Relaxed crystal structures

CsBa2Cr2F11 (I4/mmm), relaxed in PBE:
{"group": "I4/mmm", "cell": {"a": 6.13, "c": 15.263}, "sites": [["Cs", "2a", 0, 0, 0], ["Ba", "4d", 0, 0.5, 0.25], ["Cr", "4e", 0, 0, 0.3733], ["F", "2b", 0, 0, 0.5], ["F", "4e", 0, 0, 0.2482], ["F", "16m", 0.2219, 0.2219, 0.3651]]}

CrVF5 (C2/c), relaxed in PBE:
{"group": "C2/c", "cell": {"a": 7.384, "b": 7.641, "c": 7.233, "beta": 119.1}, "sites": [["Cr", "4a", 0, 0, 0], ["V", "4b", 0, 0.5, 0], ["F", "4e", 0, 0.0746, 0.25], ["F", "8f", 0.3067, -0.0205, 0.1553], ["F", "8f", 0.0168, 0.2433, -0.0456]]}

CrMoF6 (Fm-3m), relaxed in PBE:
{"group": "Fm-3m", "cell": {"a": 7.929}, "sites": [["Cr", "4a", 0, 0, 0], ["Mo", "4b", 0.5, 0.5, 0.5], ["F", "24e", 0.2422, 0, 0]]}

RbNiCrF6 (Imma), relaxed in PBE:
{"group": "Imma", "cell": {"a": 7.338, "b": 7.248, "c": 10.343}, "sites": [["Rb", "4e", 0, 0.25, 0.6368], ["Ni", "4a", 0, 0, 0], ["Cr", "4c", 0.25, 0.25, 0.25], ["F", "4e", 0, 0.25, 0.9202], ["F", "4e", 0, 0.25, 0.3127], ["F", "16j", 0.2051, 0.0593, 0.1266]]}

K2Ni2CrF9 (P4mm), relaxed in PBE:
{"group": "P4mm", "cell": {"a": 3.98, "c": 12.222}, "sites": [["Cr", "1a", 0, 0, 0], ["Ni", "1a", 0, 0, 0.3486], ["Ni", "1a", 0, 0, 0.685], ["K", "1b", 0.5, 0.5, 0.1844], ["K", "1b", 0.5, 0.5, 0.5288], ["F", "1a", 0, 0, 0.1622], ["F", "1a", 0, 0, 0.5099], ["F", "1a", 0, 0, 0.8507], ["F", "2c", 0.5, 0, 0.0114], ["F", "2c", 0.5, 0, 0.3382], ["F", "2c", 0.5, 0, 0.6752]]}

Cs3CrMoF9 (R3m), relaxed in PBE:
{"group": "R3m", "cell": {"a": 6.592, "c": 22.789}, "sites": [["Cr", "3a", 0, 0, 0.9441], ["Mo", "3a", 0, 0, 0.0535], ["Cs", "3a", 0, 0, 0.323], ["Cs", "3a", 0, 0, 0.5397], ["Cs", "3a", 0, 0, 0.7778], ["F", "9b", 0.8529, 0.1471, -0.0038], ["F", "9b", 0.1364, 0.8636, 0.8989], ["F", "9b", 0.1499, 0.8501, 0.0986]]}

Li2CrMoF8 (Cmmm), relaxed in PBE:
{"group": "Cmmm", "cell": {"a": 7.088, "b": 6.573, "c": 6.16}, "sites": [["Cr", "2a", 0, 0, 0], ["Mo", "2d", 0, 0, 0.5], ["Li", "4l", 0, 0.5, 0.2445], ["F", "8o", 0.1857, 0, 0.2357], ["F", "4i", 0, 0.2897, 0], ["F", "4j", 0, 0.3078, 0.5]]}

CrMo3F12 (R-3), relaxed in PBE:
{"group": "R-3", "cell": {"a": 5.405, "c": 28.207}, "sites": [["Cr", "3a", 0, 0, 0], ["Mo", "3b", 0, 0, 0.5], ["Mo", "6c", 0, 0, 0.2533], ["F", "18f", 0.3203, 0.0633, 0.039], ["F", "18f", 0.4012, 0.4013, 0.1233]]}
